Relaxed structures from a DFT study of Ti on Pt's site at the 1/2⟨110⟩ 60° dislocation in Pt (Fm-3m)

They can include metastable forms and reference structures, such as a clean host or a free molecule. Learned potentials proposed many of the starting structures, and made any amorphous part.

The defect in the dipole's cell (Pt629Ti), relaxed in PBEsol with the first 417 atoms held:
630
Lattice="42.2779 0 -0.6929 1.1936 27.1104 0.6847 0 0 8.3149" pbc="T T T"
Pt 19.886 1.14 -0.294
Pt 40.86 10.074 -0.264
Pt 42.398 12.442 -0.335
Pt 14.929 1.365 -0.198
Pt 28.166 5.28 -0.194
Pt 23.306 5.441 -0.23
Pt 25.012 7.633 -0.173
Pt 39.349 7.726 -0.17
Pt 36.134 9.88 -0.16
Pt 41.211 3.319 -0.053
Pt 37.839 5.403 -0.083
Pt 29.799 7.508 -0.136
Pt 34.577 7.553 -0.115
Pt 31.403 9.778 -0.118
Pt 26.667 9.852 -0.117
Pt 23.578 12.271 -0.046
Pt 20.491 14.74 0.061
Pt 22.11 16.962 0.119
Pt 6.497 8.136 0.16
Pt 19.104 19.406 0.208
Pt 20.867 21.591 0.25
Pt 3.283 10.302 0.276
Pt 22.611 23.738 0.27
Pt 1.832 7.935 0.397
Pt 19.376 26.111 0.375
Pt 3.902 3.552 0.641
Pt 0.425 5.613 0.55
Pt 2.385 1.282 0.67
Pt 5.384 5.79 0.67
Pt 7.409 1.505 0.841
Pt 22.359 1.022 1.047
Pt 17.409 1.259 1.143
Pt 24.053 3.176 1.091
Pt 12.444 1.446 1.191
Pt 19.124 3.394 1.151
Pt 9.064 3.68 1.159
Pt 30.59 5.237 1.244
Pt 25.738 5.352 1.16
Pt 20.866 5.542 1.173
Pt 15.929 5.752 1.247
Pt 27.405 7.556 1.227
Pt 22.625 7.728 1.214
Pt 41.734 7.829 1.162
Pt 38.498 9.97 1.181
Pt 14.135 3.605 1.255
Pt 35.419 5.313 1.308
Pt 40.266 5.507 1.277
Pt 10.762 5.854 1.346
Pt 32.19 7.507 1.269
Pt 36.963 7.631 1.253
Pt 17.899 7.949 1.26
Pt 13.284 8.148 1.343
Pt 29.034 9.793 1.27
Pt 33.769 9.811 1.255
Pt 24.306 9.941 1.27
Pt 19.616 10.17 1.302
Pt 25.925 12.167 1.324
Pt 42.171 1.156 1.377
Pt 8.763 8.133 1.436
Pt 14.958 10.408 1.369
Pt 21.236 12.392 1.36
Pt 16.558 12.638 1.411
Pt 22.828 14.614 1.423
Pt 2.049 26.11 1.411
Pt 7.009 26.345 1.436
Pt 10.299 10.499 1.458
Pt 11.866 12.784 1.473
Pt 18.149 14.861 1.467
Pt 13.451 15.044 1.499
Pt 8.742 15.061 1.545
Pt 19.773 17.083 1.526
Pt 15.062 17.283 1.539
Pt 10.327 17.362 1.539
Pt 7.154 19.589 1.536
Pt 3.893 21.74 1.505
Pt 8.726 21.892 1.52
Pt 5.439 24.047 1.453
Pt 5.625 10.413 1.583
Pt 7.17 12.741 1.56
Pt 4.032 14.919 1.631
Pt 5.595 17.263 1.58
Pt 21.477 19.298 1.577
Pt 2.381 19.417 1.591
Pt 16.719 19.502 1.596
Pt 11.931 19.631 1.558
Pt 13.566 21.857 1.617
Pt 10.327 24.161 1.561
Pt 4.186 8.041 1.68
Pt 0.937 10.184 1.742
Pt 2.468 12.557 1.679
Pt 18.426 21.693 1.653
Pt 20.14 23.853 1.695
Pt 15.229 24.049 1.711
Pt 21.849 25.993 1.715
Pt 11.971 26.372 1.709
Pt 16.908 26.219 1.792
Pt 2.878 5.714 1.933
Pt 1.406 3.435 2.005
Pt 4.893 1.414 2.082
Pt 6.46 3.672 2.175
Pt 42.398 12.442 2.437
Pt 19.886 1.14 2.478
Pt 9.943 1.492 2.474
Pt 21.594 3.28 2.498
Pt 23.306 5.441 2.541
Pt 40.859 10.074 2.507
Pt 14.929 1.365 2.573
Pt 16.637 3.508 2.587
Pt 28.166 5.28 2.577
Pt 18.411 5.65 2.59
Pt 8.079 5.824 2.644
Pt 29.799 7.508 2.636
Pt 25.012 7.633 2.599
Pt 39.349 7.726 2.602
Pt 20.252 7.835 2.617
Pt 36.134 9.88 2.612
Pt 41.211 3.319 2.719
Pt 11.615 3.668 2.662
Pt 37.839 5.403 2.688
Pt 13.394 5.828 2.683
Pt 34.577 7.553 2.657
Pt 15.576 8.061 2.684
Pt 31.403 9.778 2.654
Pt 26.667 9.852 2.654
Pt 21.955 10.049 2.667
Pt 17.285 10.295 2.717
Pt 23.578 12.271 2.726
Pt 11.017 8.177 2.773
Pt 12.629 10.482 2.798
Pt 18.898 12.518 2.77
Pt 14.214 12.732 2.826
Pt 20.491 14.74 2.833
Pt 2.986 23.939 2.84
Pt 4.534 26.236 2.789
Pt 6.497 8.136 2.932
Pt 7.97 10.47 2.898
Pt 9.519 12.784 2.899
Pt 15.803 14.967 2.87
Pt 11.096 15.078 2.904
Pt 22.11 16.962 2.891
Pt 17.423 17.193 2.923
Pt 7.96 17.331 2.938
Pt 12.695 17.344 2.923
Pt 4.767 19.512 2.939
Pt 9.541 19.634 2.925
Pt 6.312 21.83 2.886
Pt 11.142 21.902 2.95
Pt 7.883 24.131 2.87
Pt 9.486 26.403 2.935
Pt 3.283 10.302 3.048
Pt 4.817 12.664 3.001
Pt 6.387 15.004 2.968
Pt 3.231 17.173 3.01
Pt 19.104 19.406 2.98
Pt 14.325 19.58 2.967
Pt 20.867 21.591 3.021
Pt 15.994 21.783 3.035
Pt 22.611 23.738 3.042
Pt 12.779 24.121 3.044
Pt 1.679 14.814 3.077
Pt 17.681 23.958 3.103
Pt 19.376 26.111 3.147
Pt 1.832 7.935 3.169
Pt 14.443 26.308 3.173
Pt 0.425 5.613 3.322
Pt 2.385 1.282 3.441
Pt 3.902 3.552 3.412
Pt 5.385 5.79 3.442
Pt 7.409 1.505 3.613
Pt 22.359 1.022 3.818
Pt 17.409 1.259 3.915
Pt 24.053 3.176 3.863
Pt 19.124 3.394 3.923
Pt 9.064 3.68 3.931
Pt 25.738 5.352 3.931
Pt 20.866 5.543 3.944
Pt 41.734 7.829 3.933
Pt 12.444 1.446 3.963
Pt 14.135 3.605 4.027
Pt 30.59 5.237 4.016
Pt 40.266 5.507 4.048
Pt 15.929 5.752 4.018
Pt 32.19 7.507 4.04
Pt 27.405 7.556 3.998
Pt 36.963 7.631 4.025
Pt 22.625 7.728 3.986
Pt 17.9 7.949 4.032
Pt 29.034 9.793 4.042
Pt 33.769 9.811 4.026
Pt 24.306 9.941 4.042
Pt 38.498 9.97 3.953
Pt 42.171 1.156 4.149
Pt 35.419 5.313 4.079
Pt 10.763 5.854 4.118
Pt 13.284 8.148 4.114
Pt 19.616 10.17 4.074
Pt 14.958 10.408 4.14
Pt 25.925 12.167 4.095
Pt 21.236 12.392 4.132
Pt 8.763 8.133 4.208
Pt 10.299 10.499 4.23
Pt 16.558 12.638 4.183
Pt 11.866 12.784 4.245
Pt 22.828 14.614 4.195
Pt 18.149 14.861 4.239
Pt 5.439 24.047 4.225
Pt 2.049 26.11 4.182
Pt 7.009 26.345 4.208
Pt 7.17 12.741 4.331
Pt 13.451 15.044 4.271
Pt 8.742 15.061 4.316
Pt 19.773 17.083 4.298
Pt 15.062 17.283 4.311
Pt 10.327 17.362 4.311
Pt 21.477 19.298 4.349
Pt 7.153 19.589 4.308
Pt 11.931 19.631 4.33
Pt 3.893 21.74 4.277
Pt 8.726 21.892 4.292
Pt 10.327 24.161 4.332
Pt 5.625 10.413 4.355
Pt 2.468 12.557 4.45
Pt 4.032 14.919 4.403
Pt 5.595 17.263 4.352
Pt 2.381 19.417 4.362
Pt 16.719 19.502 4.367
Pt 18.426 21.693 4.425
Pt 13.566 21.857 4.389
Pt 4.186 8.041 4.452
Pt 0.937 10.184 4.514
Pt 20.14 23.853 4.467
Pt 15.229 24.049 4.482
Pt 21.849 25.992 4.487
Pt 11.971 26.372 4.48
Pt 16.908 26.219 4.564
Pt 2.878 5.714 4.705
Pt 1.406 3.435 4.777
Pt 4.894 1.414 4.854
Pt 6.46 3.672 4.947
Pt 19.886 1.14 5.25
Pt 9.943 1.492 5.246
Pt 42.398 12.442 5.208
Pt 14.929 1.365 5.345
Pt 21.594 3.28 5.27
Pt 28.166 5.28 5.349
Pt 23.306 5.441 5.313
Pt 40.859 10.074 5.279
Pt 16.638 3.508 5.359
Pt 11.615 3.668 5.433
Pt 18.412 5.65 5.362
Pt 8.079 5.824 5.416
Pt 29.799 7.508 5.408
Pt 25.012 7.633 5.37
Pt 34.577 7.553 5.428
Pt 39.349 7.726 5.373
Pt 20.252 7.835 5.389
Pt 31.403 9.778 5.425
Pt 26.667 9.852 5.426
Pt 36.134 9.88 5.384
Pt 21.955 10.049 5.439
Pt 41.211 3.319 5.491
Pt 37.839 5.403 5.46
Pt 13.394 5.828 5.455
Pt 15.576 8.061 5.456
Pt 11.017 8.177 5.545
Pt 17.285 10.295 5.489
Pt 23.578 12.271 5.498
Pt 18.898 12.518 5.542
Pt 12.629 10.482 5.569
Pt 14.214 12.732 5.597
Pt 20.491 14.74 5.604
Pt 15.803 14.967 5.641
Pt 2.986 23.939 5.612
Pt 7.883 24.131 5.642
Pt 4.534 26.236 5.56
Pt 6.497 8.136 5.703
Pt 7.97 10.47 5.67
Pt 9.519 12.784 5.67
Pt 6.387 15.004 5.739
Pt 11.096 15.078 5.675
Pt 22.11 16.962 5.663
Pt 17.423 17.193 5.695
Pt 7.96 17.331 5.71
Pt 12.695 17.344 5.695
Pt 4.767 19.512 5.711
Pt 9.541 19.634 5.697
Pt 14.325 19.58 5.739
Pt 6.312 21.83 5.658
Pt 11.142 21.902 5.722
Pt 9.486 26.403 5.706
Pt 3.283 10.302 5.819
Pt 4.817 12.664 5.772
Pt 1.679 14.814 5.848
Pt 3.231 17.173 5.782
Pt 19.104 19.406 5.751
Pt 20.867 21.591 5.793
Pt 15.994 21.783 5.807
Pt 22.61 23.738 5.813
Pt 12.779 24.121 5.815
Pt 1.832 7.935 5.94
Pt 17.68 23.958 5.875
Pt 19.376 26.111 5.919
Pt 14.443 26.308 5.944
Pt 0.425 5.613 6.093
Pt 2.385 1.282 6.213
Pt 3.902 3.552 6.184
Pt 5.385 5.79 6.213
Pt 7.409 1.505 6.384
Pt 22.359 1.022 6.59
Pt 24.053 3.176 6.634
Pt 17.409 1.259 6.687
Pt 12.444 1.446 6.735
Pt 19.124 3.394 6.695
Pt 9.064 3.68 6.702
Pt 25.738 5.352 6.703
Pt 20.866 5.543 6.716
Pt 41.734 7.829 6.705
Pt 38.498 9.97 6.725
Pt 14.135 3.605 6.798
Pt 30.59 5.237 6.788
Pt 40.266 5.507 6.82
Pt 15.929 5.752 6.79
Pt 32.19 7.507 6.812
Pt 27.405 7.556 6.77
Pt 36.963 7.631 6.797
Pt 22.625 7.728 6.758
Pt 17.9 7.949 6.803
Pt 29.034 9.793 6.814
Pt 33.769 9.811 6.798
Pt 24.306 9.941 6.814
Pt 19.616 10.17 6.846
Pt 42.171 1.156 6.921
Pt 35.419 5.313 6.851
Pt 10.762 5.854 6.889
Pt 13.284 8.148 6.886
Pt 14.958 10.408 6.912
Pt 25.925 12.167 6.867
Pt 21.236 12.392 6.904
Pt 8.763 8.133 6.98
Pt 10.299 10.499 7.002
Pt 16.558 12.638 6.954
Pt 11.866 12.784 7.017
Pt 22.828 14.614 6.966
Pt 18.149 14.861 7.011
Pt 13.451 15.044 7.042
Pt 3.893 21.74 7.048
Pt 5.439 24.047 6.996
Pt 2.049 26.11 6.954
Pt 7.009 26.345 6.979
Pt 5.625 10.413 7.126
Pt 7.17 12.741 7.103
Pt 8.742 15.061 7.088
Pt 19.773 17.083 7.07
Pt 5.595 17.263 7.123
Pt 15.062 17.283 7.083
Pt 10.327 17.362 7.083
Pt 21.477 19.298 7.12
Pt 2.381 19.417 7.134
Pt 16.719 19.502 7.139
Pt 7.153 19.589 7.08
Pt 11.931 19.631 7.101
Pt 8.726 21.892 7.063
Pt 10.327 24.161 7.104
Pt 4.186 8.041 7.224
Pt 2.468 12.557 7.222
Pt 4.032 14.919 7.174
Pt 18.426 21.693 7.196
Pt 13.566 21.857 7.16
Pt 20.14 23.853 7.239
Pt 0.937 10.184 7.286
Pt 15.229 24.049 7.254
Pt 21.849 25.992 7.259
Pt 16.908 26.219 7.336
Pt 11.971 26.372 7.252
Pt 1.406 3.435 7.549
Pt 2.878 5.714 7.477
Pt 4.893 1.414 7.625
Pt 6.46 3.672 7.718
Pt 9.943 1.492 8.018
Pt 21.594 3.28 8.042
Pt 16.637 3.508 8.131
Pt 18.411 5.65 8.134
Pt 11.615 3.668 8.205
Pt 8.079 5.824 8.187
Pt 13.393 5.828 8.227
Pt 20.252 7.835 8.16
Pt 15.576 8.061 8.227
Pt 21.955 10.049 8.211
Pt 11.017 8.177 8.317
Pt 17.285 10.295 8.261
Pt 12.629 10.482 8.341
Pt 18.898 12.518 8.314
Pt 4.533 26.236 8.332
Pt 7.97 10.47 8.442
Pt 14.214 12.732 8.369
Pt 9.519 12.784 8.442
Pt 15.803 14.967 8.413
Pt 11.096 15.078 8.447
Pt 6.312 21.83 8.429
Pt 2.986 23.939 8.384
Pt 7.883 24.131 8.414
Pt 4.817 12.664 8.544
Pt 6.387 15.004 8.511
Pt 17.423 17.193 8.467
Pt 7.96 17.331 8.482
Pt 12.695 17.344 8.467
Pt 4.767 19.512 8.483
Pt 9.541 19.634 8.468
Pt 14.325 19.58 8.511
Pt 11.142 21.902 8.493
Pt 9.485 26.403 8.478
Pt 1.679 14.814 8.62
Pt 3.231 17.173 8.554
Pt 15.994 21.783 8.578
Pt 17.68 23.958 8.647
Pt 12.779 24.121 8.587
Pt 14.443 26.308 8.716
Pt 24.828 0.91 -0.362
Pt 29.755 0.773 -0.307
Pt 26.501 3.084 -0.286
Pt 39.26 14.584 -0.252
Pt 31.398 2.991 -0.17
Pt 37.696 12.224 -0.208
Pt 34.722 0.807 -0.066
Pt 33.006 5.252 -0.105
Pt 28.277 12.091 -0.077
Pt 32.988 12.084 -0.122
Pt 34.56 14.411 -0.133
Pt 36.101 16.735 -0.146
Pt 39.685 1.021 0.011
Pt 36.297 3.097 -0.041
Pt 29.862 14.348 -0.047
Pt 25.17 14.496 0.012
Pt 31.437 16.641 -0.023
Pt 32.962 19.065 0.015
Pt 26.77 16.728 0.061
Pt 28.441 18.989 0.102
Pt 31.057 21.267 0.107
Pt 23.829 19.185 0.167
Pt 25.812 21.384 0.183
Pt 32.68 23.444 0.23
Pt 27.615 23.521 0.188
Pt 29.303 25.678 0.25
Pt 24.329 25.873 0.282
Pt 36.175 21.361 0.447
Pt 34.296 25.667 0.461
Pt 37.755 23.577 0.682
Pt 39.327 25.842 0.729
Pt 41.283 21.53 0.846
Pt 42.787 23.819 0.776
Pt 27.289 0.819 1.029
Pt 39.9 19.209 1.026
Pt 28.944 3.023 1.139
Pt 40.049 12.328 1.117
Pt 41.608 14.701 1.065
Pt 32.228 0.765 1.19
Pt 35.341 12.137 1.226
Pt 36.911 14.474 1.2
Pt 38.449 16.83 1.161
Pt 33.848 3.016 1.296
Pt 30.634 12.061 1.291
Pt 32.213 14.359 1.301
Pt 33.763 16.672 1.31
Pt 35.246 19.008 1.304
Pt 37.202 0.903 1.385
Pt 38.75 3.2 1.351
Pt 27.515 14.403 1.371
Pt 29.102 16.651 1.406
Pt 24.442 16.839 1.48
Pt 30.706 18.95 1.452
Pt 26.151 19.076 1.522
Pt 28.335 21.304 1.537
Pt 33.608 21.3 1.511
Pt 23.316 21.483 1.604
Pt 30.14 23.454 1.563
Pt 25.098 23.624 1.612
Pt 26.812 25.759 1.636
Pt 0.87 17.071 1.686
Pt 31.778 25.669 1.708
Pt 35.209 23.508 1.836
Pt 36.821 25.734 2.032
Pt 41.833 25.977 2.121
Pt 38.81 21.43 2.175
Pt 40.306 23.694 2.161
Pt 42.275 19.316 2.333
Pt 24.827 0.909 2.409
Pt 29.741 0.797 2.466
Pt 26.501 3.083 2.486
Pt 39.261 14.582 2.521
Pt 40.794 16.958 2.458
Pt 37.558 19.09 2.543
Pt 31.4 2.995 2.604
Pt 37.696 12.22 2.565
Pt 34.562 14.391 2.642
Pt 36.103 16.729 2.629
Pt 34.723 0.807 2.704
Pt 36.298 3.096 2.729
Pt 33.006 5.253 2.666
Pt 28.278 12.093 2.695
Pt 32.987 12.08 2.651
Pt 29.864 14.352 2.725
Pt 31.435 16.638 2.749
Pt 39.686 1.025 2.781
Pt 25.17 14.497 2.784
Pt 26.77 16.728 2.832
Pt 32.97 19.008 2.797
Pt 28.439 18.987 2.874
Pt 23.827 19.184 2.94
Pt 30.999 21.275 2.893
Pt 1.462 21.638 2.91
Pt 25.786 21.382 2.957
Pt 27.607 23.518 2.962
Pt 32.673 23.464 3.024
Pt 29.297 25.677 3.025
Pt 24.328 25.872 3.054
Pt 36.254 21.378 3.234
Pt 34.295 25.678 3.231
Pt 37.809 23.589 3.456
Pt 42.798 23.822 3.549
Pt 39.345 25.851 3.499
Pt 41.308 21.531 3.617
Pt 27.289 0.821 3.803
Pt 41.608 14.702 3.837
Pt 39.901 19.21 3.798
Pt 28.946 3.024 3.915
Pt 40.049 12.329 3.89
Pt 38.448 16.836 3.933
Pt 32.237 0.768 3.96
Pt 35.341 12.135 4.002
Pt 36.912 14.474 3.97
Pt 33.851 3.018 4.068
Pt 38.753 3.204 4.122
Pt 30.634 12.062 4.063
Pt 27.515 14.403 4.143
Pt 32.214 14.36 4.073
Pt 33.765 16.678 4.083
Pt 35.249 19.028 4.073
Pt 37.214 0.91 4.158
Pt 29.101 16.652 4.179
Pt 30.705 18.955 4.22
Pt 24.442 16.839 4.251
Pt 26.15 19.077 4.294
Pt 28.362 21.308 4.303
Pt 30.162 23.452 4.348
Pt 33.71 21.334 4.39
Pt 23.323 21.485 4.381
Pt 25.103 23.624 4.387
Pt 26.814 25.76 4.408
Pt 0.87 17.071 4.458
Pt 31.784 25.677 4.464
Pt 35.264 23.546 4.592
Pt 36.849 25.749 4.804
Pt 38.83 21.431 4.948
Pt 40.311 23.697 4.934
Pt 41.836 25.978 4.895
Pt 42.273 19.319 5.107
Pt 29.759 0.774 5.241
Pt 24.828 0.91 5.181
Pt 40.795 16.96 5.229
Pt 26.501 3.084 5.258
Pt 37.696 12.224 5.338
Pt 39.26 14.585 5.292
Pt 37.548 19.11 5.321
Pt 31.401 2.991 5.375
Pt 33.006 5.253 5.438
Pt 32.987 12.084 5.423
Pt 34.56 14.41 5.413
Pt 36.103 16.739 5.397
Pt 34.734 0.815 5.477
Pt 36.301 3.1 5.501
Pt 28.278 12.092 5.467
Pt 29.864 14.351 5.496
Pt 31.435 16.643 5.52
Pt 39.69 1.025 5.553
Pt 25.17 14.497 5.556
Pt 26.77 16.728 5.604
Pt 28.439 18.99 5.642
Pt 32.966 19.046 5.568
Pt 23.83 19.185 5.711
Pt 31.138 21.274 5.67
Pt 25.829 21.386 5.73
Pt 1.465 21.638 5.686
Pt 27.626 23.522 5.732
Pt 32.731 23.453 5.815
Pt 29.308 25.679 5.795
Pt 24.329 25.873 5.826
Pt 36.178 21.383 6.005
Pt 34.317 25.689 6.005
Pt 37.771 23.577 6.233
Pt 42.79 23.819 6.323
Pt 39.336 25.847 6.274
Pt 41.287 21.531 6.395
Pt 27.293 0.821 6.573
Pt 41.608 14.702 6.609
Pt 39.895 19.214 6.571
Pt 32.239 0.763 6.734
Pt 28.948 3.019 6.683
Pt 40.049 12.329 6.661
Pt 36.91 14.483 6.742
Pt 38.448 16.838 6.7
Pt 33.851 3.018 6.84
Pt 30.634 12.061 6.834
Pt 35.341 12.143 6.771
Pt 32.214 14.366 6.844
Pt 37.218 0.916 6.929
Pt 38.753 3.203 6.895
Pt 27.515 14.404 6.914
Pt 33.763 16.703 6.854
Pt 35.243 19.061 6.855
Pt 29.102 16.652 6.951
Pt 24.442 16.839 7.023
Pt 30.7 18.953 6.989
Pt 26.152 19.075 7.066
Pt 28.399 21.308 7.075
Ti 33.618 21.296 7.107
Pt 23.33 21.486 7.148
Pt 30.152 23.452 7.106
Pt 0.87 17.072 7.23
Pt 25.107 23.625 7.155
Pt 31.799 25.648 7.241
Pt 26.817 25.761 7.178
Pt 35.173 23.481 7.365
Pt 36.836 25.75 7.579
Pt 38.773 21.43 7.717
Pt 40.287 23.69 7.705
Pt 41.829 25.974 7.666
Pt 42.272 19.318 7.878
Pt 40.794 16.96 8
Pt 37.553 19.083 8.09
Pt 1.458 21.637 8.456
